Relaxed structures from a DFT study of interstitial N at the perfect 60° dislocation in Si (Fd-3m)

They can include metastable forms and reference structures, such as a clean host or a free molecule. Learned potentials proposed many of the starting structures, and made any amorphous part.

The defect in the dipole's cell (NSi576, net moment 1 μB), relaxed in r2SCAN:
577
Lattice="18.2425 -18.9558 -1.0481 21.6862 18.9558 0.6063 0 0 15.3992" pbc="T T T"
Si 23.915 -0.403 -0.205
Si 26.082 0.447 -0.216
Si 17.629 -2.758 -0.06
Si 19.826 -16.201 0.025
Si 22.11 -15.404 0.032
Si 15.478 -3.59 0.011
Si 22.105 -3.559 -0.034
Si 24.315 -2.75 -0.017
Si 15.495 -15.417 0.094
Si 22.276 -13.036 0.079
Si 24.549 -12.275 0.116
Si 17.853 -12.242 0.103
Si 17.895 -9.882 0.116
Si 24.592 -9.881 0.111
Si 20.105 -9.082 0.089
Si 20.05 -6.719 0.055
Si 26.837 -6.658 0.119
Si 15.643 -5.94 0.093
Si 22.26 -5.926 0.051
Si 29.083 -3.318 0.136
Si 15.648 -13.065 0.154
Si 13.546 -9.13 0.189
Si 26.848 -9.083 0.167
Si 13.5 -6.816 0.155
Si 29.09 -5.769 0.183
Si 11.291 -3.174 0.15
Si 10.886 -0.926 0.337
Si 11.344 -9.853 0.36
Si 31.511 -2.606 0.358
Si 9.123 -6.141 0.487
Si 38.799 -0.422 0.543
Si 6.908 -6.786 0.604
Si 9.135 -3.855 0.593
Si 32.233 -0.302 0.588
Si 34.521 0.415 0.609
Si 4.979 -2.749 0.761
Si 34.963 2.759 0.76
Si 33.035 6.803 0.911
Si 5.423 -0.414 0.977
Si 7.699 0.308 1.044
Si 1.146 0.412 0.992
Si 30.816 3.903 0.963
Si 30.815 6.179 1.033
Si 8.398 2.615 1.138
Si 28.601 9.863 1.134
Si 28.714 3.046 1.236
Si 10.843 3.285 1.343
Si 10.843 5.737 1.296
Si 26.48 6.75 1.26
Si 13.085 9.055 1.31
Si 26.417 9.085 1.269
Si 24.297 13.062 1.345
Si 24.484 3.569 1.442
Si 17.682 5.912 1.423
Si 24.317 5.922 1.372
Si 13.096 6.629 1.356
Si 19.894 6.709 1.419
Si 19.836 9.073 1.394
Si 15.336 9.873 1.363
Si 22.049 9.874 1.368
Si 22.089 12.235 1.395
Si 15.372 12.275 1.355
Si 17.649 13.031 1.413
Si 24.446 15.415 1.422
Si 29.168 0.823 1.538
Si 15.628 2.725 1.489
Si 22.33 2.741 1.516
Si 17.837 3.546 1.503
Si 17.801 15.402 1.462
Si 20.097 16.193 1.482
Si 13.976 -0.455 1.675
Si 20.561 -0.413 1.706
Si 16.117 0.389 1.658
Si 22.747 0.399 1.697
Si 27.22 -0.335 1.774
Si 18.756 -3.565 1.881
Si 25.536 -3.516 1.941
Si 14.375 -2.803 1.93
Si 20.94 -2.761 1.867
Si 16.533 -16.229 1.994
Si 18.767 -15.396 1.964
Si 18.937 -13.036 2.016
Si 21.174 -12.238 2.006
Si 21.221 -9.871 2.013
Si 16.802 -9.088 2.046
Si 23.458 -9.086 2.026
Si 16.74 -6.736 2.018
Si 23.416 -6.707 1.987
Si 18.923 -5.924 1.971
Si 25.65 -5.897 2.022
Si 27.78 -2.647 2.003
Si 14.593 -12.242 2.086
Si 14.619 -9.908 2.108
Si 27.974 -9.928 2.111
Si 30.226 -6.627 2.132
Si 12.432 -6.177 2.132
Si 12.36 -3.896 2.055
Si 32.513 -5.878 2.24
Si 10.235 -9.145 2.32
Si 32.635 -3.488 2.275
Si 10.226 -6.848 2.377
Si 34.981 -2.752 2.363
Si 35.531 -0.426 2.505
Si 37.79 0.387 2.492
Si 31.284 0.727 2.456
Si 5.858 -5.965 2.553
Si 8.114 -2.951 2.554
Si 5.926 -3.638 2.655
Si 33.997 3.644 2.706
Si 10.837 -0.89 2.783
Si 31.798 2.98 2.808
Si 34.076 5.971 2.799
Si 2.184 -0.402 2.917
Si 4.471 0.403 2.949
Si 8.556 -0.669 2.967
Si 4.953 2.739 3.005
Si 29.713 6.86 2.992
Si 29.693 9.156 3.047
Si 7.299 3.461 3.066
Si 7.421 5.852 3.097
Si 27.669 3.691 3.25
Si 27.562 6.024 3.195
Si 9.71 6.593 3.198
Si 11.962 9.895 3.218
Si 25.32 9.909 3.191
Si 25.343 12.243 3.247
Si 12.152 2.623 3.322
Si 14.29 5.874 3.301
Si 21.017 5.916 3.347
Si 16.524 6.694 3.334
Si 23.204 6.721 3.297
Si 16.479 9.076 3.297
Si 23.14 9.077 3.284
Si 18.718 9.862 3.32
Si 18.762 12.232 3.334
Si 21.005 13.028 3.331
Si 19.003 2.748 3.447
Si 25.575 2.781 3.385
Si 14.401 3.492 3.38
Si 21.188 3.556 3.423
Si 21.172 15.39 3.396
Si 23.419 16.217 3.377
Si 12.69 0.306 3.503
Si 17.232 -0.421 3.622
Si 19.399 0.402 3.605
Si 23.905 -0.402 3.666
Si 26.067 0.464 3.662
Si 22.103 -3.56 3.813
Si 17.634 -2.764 3.795
Si 24.316 -2.748 3.831
Si 19.826 -16.2 3.878
Si 15.486 -15.423 3.929
Si 22.107 -15.398 3.883
Si 22.275 -13.032 3.929
Si 17.85 -12.247 3.949
Si 20.103 -9.085 3.936
Si 20.048 -6.721 3.9
Si 15.641 -5.95 3.948
Si 22.26 -5.926 3.898
Si 15.487 -3.596 3.855
Si 11.214 -2.989 3.864
Si 15.642 -13.068 3.99
Si 24.548 -12.271 3.964
Si 17.892 -9.887 3.964
Si 24.593 -9.879 3.959
Si 26.849 -9.083 4.016
Si 26.837 -6.658 3.969
Si 29.09 -5.774 4.029
Si 29.082 -3.324 3.981
Si 13.547 -9.17 4.065
Si 13.512 -6.86 4.058
Si 11.342 -9.888 4.208
Si 31.515 -2.651 4.194
Si 9.13 -6.087 4.328
Si 32.167 -0.339 4.297
Si 9.129 -3.79 4.419
Si 38.81 -0.433 4.404
Si 34.468 0.409 4.407
Si 6.915 -6.746 4.453
Si 4.997 -2.75 4.63
Si 34.95 2.745 4.595
Si 1.134 0.414 4.841
Si 30.813 3.815 4.785
Si 33.025 6.762 4.753
Si 5.514 -0.425 4.876
Si 30.81 6.109 4.87
Si 7.864 0.287 4.986
Si 8.43 2.621 5
Si 28.595 9.904 4.992
Si 26.43 6.852 5.083
Si 26.395 9.163 5.104
Si 28.714 2.993 5.225
Si 10.858 3.292 5.202
Si 10.849 5.742 5.15
Si 24.303 5.938 5.22
Si 13.101 6.63 5.207
Si 13.089 9.054 5.162
Si 19.835 9.077 5.248
Si 15.345 9.855 5.219
Si 22.049 9.877 5.22
Si 15.389 12.247 5.218
Si 24.301 13.054 5.202
Si 15.62 2.725 5.336
Si 24.458 3.582 5.298
Si 17.68 5.91 5.274
Si 19.894 6.709 5.272
Si 22.087 12.24 5.251
Si 17.66 13.015 5.269
Si 17.826 15.382 5.328
Si 24.454 15.412 5.289
Si 20.108 16.184 5.338
Si 22.308 2.752 5.362
Si 17.836 3.542 5.353
Si 13.848 -0.5 5.497
Si 20.545 -0.414 5.549
Si 16.018 0.377 5.492
Si 22.705 0.408 5.535
Si 27.223 -0.338 5.638
Si 18.757 -3.571 5.733
Si 20.938 -2.762 5.715
Si 16.519 -16.232 5.837
Si 18.758 -15.403 5.813
Si 23.411 -6.711 5.836
Si 18.928 -5.929 5.821
Si 12.288 -3.729 5.816
Si 25.53 -3.518 5.788
Si 14.377 -2.807 5.767
Si 27.775 -2.651 5.845
Si 18.93 -13.042 5.865
Si 14.6 -12.268 5.937
Si 21.169 -12.243 5.857
Si 21.216 -9.875 5.862
Si 16.803 -9.092 5.895
Si 23.454 -9.09 5.876
Si 16.745 -6.737 5.868
Si 12.385 -6.053 5.946
Si 25.644 -5.9 5.871
Si 14.631 -9.942 5.966
Si 27.973 -9.928 5.96
Si 30.225 -6.629 5.981
Si 32.514 -5.891 6.087
Si 32.636 -3.507 6.12
Si 10.241 -9.134 6.154
Si 10.219 -6.832 6.213
Si 34.976 -2.761 6.209
Si 31.366 0.665 6.208
Si 35.49 -0.429 6.326
Si 37.761 0.385 6.331
Si 29.074 0.892 6.279
Si 5.873 -5.952 6.413
Si 8.176 -2.946 6.428
Si 5.971 -3.623 6.521
Si 31.817 2.944 6.64
Si 34.004 3.632 6.553
Si 34.079 5.959 6.645
Si 2.135 -0.398 6.769
Si 4.414 0.413 6.771
Si 29.712 6.858 6.818
Si 8.762 -0.724 6.924
Si 4.945 2.741 6.851
Si 7.295 3.473 6.908
Si 7.418 5.859 6.943
Si 29.702 9.158 6.88
Si 27.563 3.908 7.026
Si 27.502 6.187 7.014
Si 9.708 6.596 7.047
Si 23.142 9.082 7.138
Si 11.961 9.894 7.067
Si 25.325 9.91 7.066
Si 25.355 12.246 7.11
Si 12.156 2.591 7.181
Si 25.565 2.79 7.225
Si 14.4 3.48 7.233
Si 14.289 5.864 7.154
Si 21.02 5.916 7.202
Si 16.523 6.685 7.189
Si 23.206 6.727 7.154
Si 16.48 9.066 7.156
Si 18.716 9.863 7.178
Si 18.757 12.235 7.201
Si 20.998 13.03 7.191
Si 23.398 16.217 7.23
Si 19.004 2.749 7.301
Si 21.189 3.555 7.282
Si 21.155 15.393 7.265
Si 17.222 -0.417 7.444
Si 12.756 0.278 7.427
Si 19.397 0.401 7.447
Si 23.815 -0.405 7.498
Si 25.954 0.434 7.474
Si 17.627 -2.759 7.639
Si 19.811 -16.206 7.734
Si 22.1 -15.408 7.737
Si 22.254 -5.929 7.747
Si 15.477 -3.593 7.71
Si 22.097 -3.564 7.66
Si 24.301 -2.744 7.673
Si 15.487 -15.429 7.784
Si 15.641 -13.077 7.847
Si 22.271 -13.04 7.78
Si 24.546 -12.279 7.816
Si 17.845 -12.248 7.799
Si 17.89 -9.889 7.814
Si 24.59 -9.884 7.81
Si 20.1 -9.087 7.786
Si 20.044 -6.724 7.752
Si 26.833 -6.662 7.816
Si 15.641 -5.944 7.791
Si 29.077 -3.322 7.823
Si 11.293 -3.171 7.849
Si 13.543 -9.14 7.882
Si 26.846 -9.087 7.865
Si 13.499 -6.822 7.851
Si 29.084 -5.776 7.877
Si 11.345 -9.868 8.049
Si 31.512 -2.659 8.024
Si 10.889 -0.923 8.035
Si 32.225 -0.363 8.074
Si 9.124 -6.135 8.187
Si 6.909 -6.776 8.306
Si 9.138 -3.85 8.293
Si 38.717 -0.411 8.299
Si 34.477 0.4 8.266
Si 34.956 2.735 8.441
Si 4.978 -2.749 8.466
Si 30.815 3.846 8.599
Si 33.034 6.784 8.589
Si 5.424 -0.415 8.683
Si 7.7 0.307 8.747
Si 1.095 0.411 8.721
Si 28.99 0.954 8.686
Si 30.824 6.135 8.699
Si 8.399 2.614 8.838
Si 28.597 9.875 8.84
Si 28.635 3.204 8.916
Si 10.844 3.282 9.042
Si 10.843 5.734 8.995
Si 26.44 6.829 8.995
Si 13.086 9.047 9.01
Si 26.397 9.143 8.988
Si 17.683 5.912 9.128
Si 24.305 5.932 9.079
Si 13.097 6.624 9.055
Si 19.895 6.708 9.124
Si 19.837 9.073 9.1
Si 15.341 9.855 9.073
Si 22.049 9.874 9.073
Si 15.378 12.249 9.077
Si 22.089 12.235 9.101
Si 17.645 13.034 9.133
Si 24.298 13.056 9.053
Si 24.446 15.41 9.129
Si 15.63 2.725 9.191
Si 22.319 2.748 9.223
Si 17.839 3.547 9.207
Si 24.472 3.577 9.154
Si 17.784 15.412 9.21
Si 20.078 16.197 9.207
Si 13.979 -0.455 9.377
Si 20.543 -0.412 9.419
Si 27.192 -0.295 9.417
Si 16.12 0.389 9.363
Si 22.719 0.405 9.418
Si 18.755 -3.566 9.58
Si 25.525 -3.507 9.626
Si 14.376 -2.803 9.63
Si 20.939 -2.76 9.566
Si 16.494 -16.232 9.705
Si 18.741 -15.402 9.667
Si 18.925 -13.04 9.715
Si 21.165 -12.243 9.704
Si 21.216 -9.874 9.71
Si 16.796 -9.094 9.744
Si 23.453 -9.089 9.724
Si 16.737 -6.74 9.717
Si 23.411 -6.708 9.682
Si 18.921 -5.927 9.67
Si 25.642 -5.896 9.715
Si 27.759 -2.626 9.675
Si 31.068 0.723 9.748
Si 14.579 -12.258 9.779
Si 14.612 -9.92 9.803
Si 27.967 -9.939 9.808
Si 30.208 -6.648 9.827
Si 12.435 -6.179 9.829
Si 12.362 -3.898 9.752
Si 32.49 -5.89 9.942
Si 10.241 -9.148 10.01
Si 32.567 -3.503 9.986
Si 10.229 -6.85 10.072
Si 34.901 -2.732 10.097
Si 37.627 0.4 10.246
Si 5.86 -5.965 10.257
Si 8.118 -2.95 10.254
Si 35.269 -0.374 10.309
Si 5.931 -3.638 10.356
Si 31.774 2.886 10.449
Si 33.968 3.605 10.383
Si 10.842 -0.893 10.48
Si 34.059 5.941 10.481
Si 2.174 -0.403 10.621
Si 8.563 -0.67 10.666
Si 4.465 0.402 10.65
Si 4.949 2.737 10.706
Si 29.733 6.844 10.667
Si 29.704 9.144 10.733
Si 7.297 3.457 10.765
Si 7.417 5.846 10.796
Si 27.66 3.76 10.937
Si 27.56 6.075 10.893
Si 9.707 6.585 10.896
Si 11.956 9.881 10.914
Si 25.318 9.917 10.925
Si 12.153 2.622 11.022
Si 14.29 5.873 11.002
Si 16.524 6.691 11.041
Si 23.203 6.722 11.008
Si 16.479 9.072 11.009
Si 23.141 9.077 10.99
Si 18.718 9.861 11.026
Si 18.762 12.231 11.045
Si 25.344 12.247 10.964
Si 21.004 13.029 11.038
Si 25.591 2.79 11.089
Si 14.401 3.491 11.081
Si 21.189 3.555 11.134
Si 21.017 5.914 11.055
Si 21.17 15.391 11.106
Si 23.418 16.215 11.083
Si 12.691 0.305 11.204
Si 19.004 2.748 11.154
Si 17.233 -0.42 11.331
Si 19.4 0.402 11.322
Si 23.94 -0.389 11.362
Si 26.116 0.473 11.363
Si 22.11 -3.553 11.511
Si 17.637 -2.763 11.497
Si 24.323 -2.74 11.528
Si 19.813 -16.201 11.574
Si 15.479 -15.389 11.638
Si 22.097 -15.402 11.58
Si 22.265 -13.038 11.627
Si 17.851 -12.235 11.648
Si 20.106 -9.079 11.634
Si 20.052 -6.715 11.599
Si 15.643 -5.948 11.647
Si 22.264 -5.921 11.596
Si 15.49 -3.595 11.555
Si 11.216 -2.993 11.563
Si 15.642 -13.043 11.693
Si 24.537 -12.283 11.662
Si 17.895 -9.877 11.663
Si 24.577 -9.896 11.658
Si 26.828 -9.112 11.713
Si 26.799 -6.702 11.663
Si 29.032 -5.843 11.719
Si 28.969 -3.435 11.659
Si 13.552 -9.167 11.762
Si 13.514 -6.859 11.756
Si 31.292 -2.727 11.841
Si 31.161 -0.371 11.761
Si 11.347 -9.887 11.901
Si 9.134 -6.093 12.026
Si 6.921 -6.757 12.149
Si 9.131 -3.795 12.118
Si 38.766 -0.423 12.095
Si 5.004 -2.75 12.328
Si 34.244 0.553 12.301
Si 34.94 2.821 12.321
Si 30.871 3.807 12.444
Si 33.041 6.764 12.442
Si 1.106 0.417 12.532
Si 30.834 6.1 12.546
Si 5.526 -0.426 12.569
Si 7.872 0.287 12.683
N 32.517 0.35 12.657
Si 8.432 2.621 12.698
Si 28.605 9.89 12.685
Si 28.811 2.89 12.754
Si 10.848 5.741 12.85
Si 26.458 6.82 12.82
Si 26.41 9.139 12.826
Si 10.858 3.292 12.901
Si 24.316 5.932 12.925
Si 13.099 6.63 12.907
Si 13.085 9.054 12.862
Si 19.836 9.071 12.95
Si 15.337 9.865 12.924
Si 22.05 9.873 12.923
Si 15.374 12.263 12.924
Si 24.304 13.055 12.911
Si 15.617 2.723 13.038
Si 24.474 3.577 13.003
Si 17.678 5.907 12.978
Si 19.892 6.705 12.976
Si 22.092 12.235 12.951
Si 17.648 13.027 12.969
Si 17.799 15.397 13.028
Si 24.462 15.412 12.989
Si 20.088 16.19 13.037
Si 29.45 0.646 13.114
Si 22.324 2.748 13.068
Si 17.834 3.539 13.057
Si 13.845 -0.502 13.199
Si 16.014 0.376 13.196
Si 22.751 0.407 13.245
Si 20.578 -0.41 13.257
Si 27.344 -0.335 13.337
Si 18.766 -3.564 13.434
Si 20.949 -2.758 13.417
Si 16.512 -16.218 13.538
Si 18.755 -15.397 13.512
Si 23.409 -6.712 13.538
Si 18.937 -5.92 13.522
Si 12.287 -3.733 13.517
Si 25.524 -3.523 13.493
Si 14.376 -2.81 13.467
Si 18.928 -13.036 13.564
Si 14.623 -12.23 13.645
Si 21.167 -12.241 13.556
Si 21.215 -9.873 13.562
Si 16.815 -9.074 13.597
Si 23.453 -9.092 13.576
Si 16.753 -6.724 13.569
Si 12.383 -6.058 13.646
Si 25.642 -5.906 13.571
Si 27.765 -2.673 13.556
Si 14.644 -9.913 13.669
Si 27.969 -9.928 13.66
Si 30.211 -6.626 13.676
Si 32.488 -5.833 13.774
Si 32.569 -3.418 13.792
Si 10.241 -9.146 13.852
Si 10.217 -6.842 13.912
Si 34.94 -2.725 13.894
Si 35.47 -0.395 14.036
Si 37.751 0.401 14.03
Si 5.878 -5.958 14.11
Si 8.178 -2.95 14.126
Si 31.607 0.86 14.118
Si 5.974 -3.629 14.218
Si 34.042 3.726 14.286
Si 2.152 -0.396 14.439
Si 31.843 3.125 14.413
Si 34.102 6.031 14.362
Si 4.426 0.414 14.455
Si 4.948 2.743 14.544
Si 29.733 6.831 14.507
Si 8.762 -0.726 14.623
Si 7.297 3.474 14.605
Si 7.417 5.859 14.641
Si 29.704 9.135 14.574
Si 27.682 3.695 14.678
Si 27.571 6.021 14.694
Si 9.708 6.596 14.746
Si 23.147 9.077 14.838
Si 11.958 9.897 14.767
Si 25.334 9.898 14.773
Si 25.361 12.238 14.814
Si 12.154 2.591 14.88
Si 25.597 2.772 14.921
Si 14.396 3.481 14.933
Si 14.285 5.866 14.854
Si 21.024 5.912 14.901
Si 16.519 6.687 14.889
Si 23.212 6.722 14.853
Si 16.476 9.069 14.853
Si 18.714 9.86 14.872
Si 18.758 12.23 14.888
Si 20.999 13.027 14.883
Si 21.163 15.388 14.945
Si 23.404 16.221 14.92
Si 19.007 2.747 15
Si 21.194 3.551 14.981
Si 17.227 -0.417 15.142
Si 12.751 0.277 15.127
Si 19.406 0.4 15.143
